Relaxed structures from a DFT study of F on O's site next to Mg on Zn's site in ZnO (P63mc)

They can include metastable forms, forms that only their symmetry keeps from distorting, and reference structures, such as a clean host or a free molecule. Many lattices were held, and may come from another functional. Learned potentials proposed many of the starting structures, and made any amorphous part.

A supercell with the defect (1 F, 1 Mg, 69 O and 69 Zn atoms, charge +1), relaxed in r2SCAN:
140
Lattice="0 11.2078 -5.2115 8.0885 -8.4059 -5.2115 -8.0885 -8.4059 -5.2115" pbc="T T T"
O 0.002 -9.33 -13.67
O 0.007 -3.739 -13.656
Zn 0.007 -7.467 -13.029
Zn -1.623 -4.681 -13.01
Zn 1.616 -4.682 -13.011
Zn -3.229 -1.874 -13.036
Zn 0.005 -1.859 -13.004
Zn 3.228 -1.858 -13.004
O 0.011 -13.065 -11.064
O -1.611 -10.264 -11.059
O 1.618 -10.27 -11.063
O 0.007 -7.467 -11.057
O 3.229 -7.467 -11.056
O -3.227 -1.864 -11.059
O -4.858 0.947 -11.056
O -1.609 0.93 -11.053
O 4.845 0.931 -11.053
O -3.225 -7.47 -11.048
O -1.613 -4.668 -11.044
O 1.617 -4.669 -11.049
O 0.006 -1.872 -11.039
O 3.23 -1.871 -11.039
O 1.618 0.926 -11.045
Zn -0.183 -14.832 -10.358
Zn -1.628 -12.114 -10.429
Zn 1.617 -12.118 -10.414
Zn 0.006 -9.333 -10.425
Zn -1.606 -6.536 -10.421
Zn 1.617 -6.535 -10.415
Zn -3.228 -3.726 -10.426
Zn 0.003 -3.737 -10.408
Zn 3.231 -3.737 -10.409
Zn -4.842 -0.935 -10.436
Zn -1.613 -0.936 -10.418
Zn 1.618 -0.933 -10.4
Zn 4.848 -0.936 -10.418
Mg -6.47 1.802 -10.424
Zn -3.223 1.846 -10.423
Zn 6.459 1.846 -10.422
Zn 0.006 1.859 -10.411
Zn 3.229 1.86 -10.411
O -1.607 -12.149 -8.453
O -6.471 -3.73 -8.455
O -4.855 -0.924 -8.458
O -6.47 1.88 -8.485
O -1.627 4.664 -8.453
O 4.864 4.664 -8.452
O 1.617 -12.145 -8.445
O -3.228 -9.345 -8.449
O 0.004 -9.343 -8.45
O 3.231 -9.343 -8.45
O -4.838 -6.529 -8.437
O -1.612 -6.538 -8.442
O 1.618 -6.538 -8.441
O 4.847 -6.538 -8.443
O -3.231 -3.729 -8.446
O 0.001 -3.736 -8.436
O 3.234 -3.736 -8.436
O 6.467 -3.73 -8.447
O -1.616 -0.932 -8.443
O 1.617 -0.93 -8.422
O 4.852 -0.931 -8.443
O -3.24 1.869 -8.447
O 0.003 1.866 -8.428
O 3.233 1.866 -8.428
O 6.476 1.869 -8.447
O -4.86 4.667 -8.443
O 1.617 4.669 -8.445
Zn -4.829 -10.292 -7.822
Zn -1.607 -10.28 -7.82
Zn 1.619 -10.273 -7.81
Zn 4.843 -10.279 -7.818
Zn -3.216 -7.483 -7.832
Zn 0.005 -7.479 -7.82
Zn 3.229 -7.478 -7.819
Zn -1.616 -4.669 -7.819
Zn 1.616 -4.672 -7.811
Zn 4.853 -4.669 -7.82
Zn -4.852 -4.646 -7.836
Zn -6.469 -1.858 -7.831
Zn -3.24 -1.857 -7.826
Zn -0.004 -1.869 -7.812
Zn 3.24 -1.869 -7.814
Zn 6.474 -1.858 -7.826
Zn -4.86 0.939 -7.816
Zn -1.622 0.934 -7.818
Zn 1.619 0.934 -7.789
Zn 4.857 0.935 -7.817
Zn -3.227 3.725 -7.798
Zn -0.002 3.741 -7.823
Zn 3.236 3.741 -7.824
Zn -1.629 6.533 -7.825
Zn 1.619 6.537 -7.825
O -4.864 -4.66 -5.853
F -6.47 -7.527 -5.819
O -3.235 -7.488 -5.849
O 0.005 -7.485 -5.839
O 3.23 -7.485 -5.839
O 6.471 -7.488 -5.849
O -1.631 -4.679 -5.838
O 1.618 -4.676 -5.834
O 4.866 -4.68 -5.839
O -3.242 -1.857 -5.848
O -0.007 -1.875 -5.832
O 3.242 -1.875 -5.832
O -1.627 0.936 -5.837
O 1.618 0.932 -5.789
O -3.24 3.738 -5.832
O -0.004 3.749 -5.84
O 3.239 3.748 -5.841
O -1.626 6.542 -5.847
O 1.618 6.552 -5.846
O 0.005 9.353 -5.844
Zn -1.594 -6.547 -5.217
Zn 1.618 -6.543 -5.213
Zn 4.829 -6.547 -5.218
Zn -3.226 -3.709 -5.218
Zn -0.005 -3.749 -5.216
Zn 3.24 -3.749 -5.215
Zn 1.617 -0.966 -5.225
Zn -4.859 -0.927 -5.214
Zn -1.623 -0.933 -5.217
Zn 4.858 -0.933 -5.217
Zn -3.246 1.869 -5.209
Zn -0.025 1.886 -5.238
Zn 3.26 1.886 -5.238
Zn -1.625 4.679 -5.214
Zn 1.618 4.684 -5.226
Zn -0.011 7.47 -5.226
Zn -4.671 -6.428 -5.147
O -3.247 -3.742 -3.241
O -0.006 -3.744 -3.238
O 3.241 -3.744 -3.238
O 1.618 -0.95 -3.211
O -1.625 -0.939 -3.238
O -0.015 1.877 -3.226
Zn 1.618 0.939 -2.872
Zn -0.024 -1.887 -2.61
Zn -1.636 0.923 -2.622
Zn -0.001 3.76 -2.623
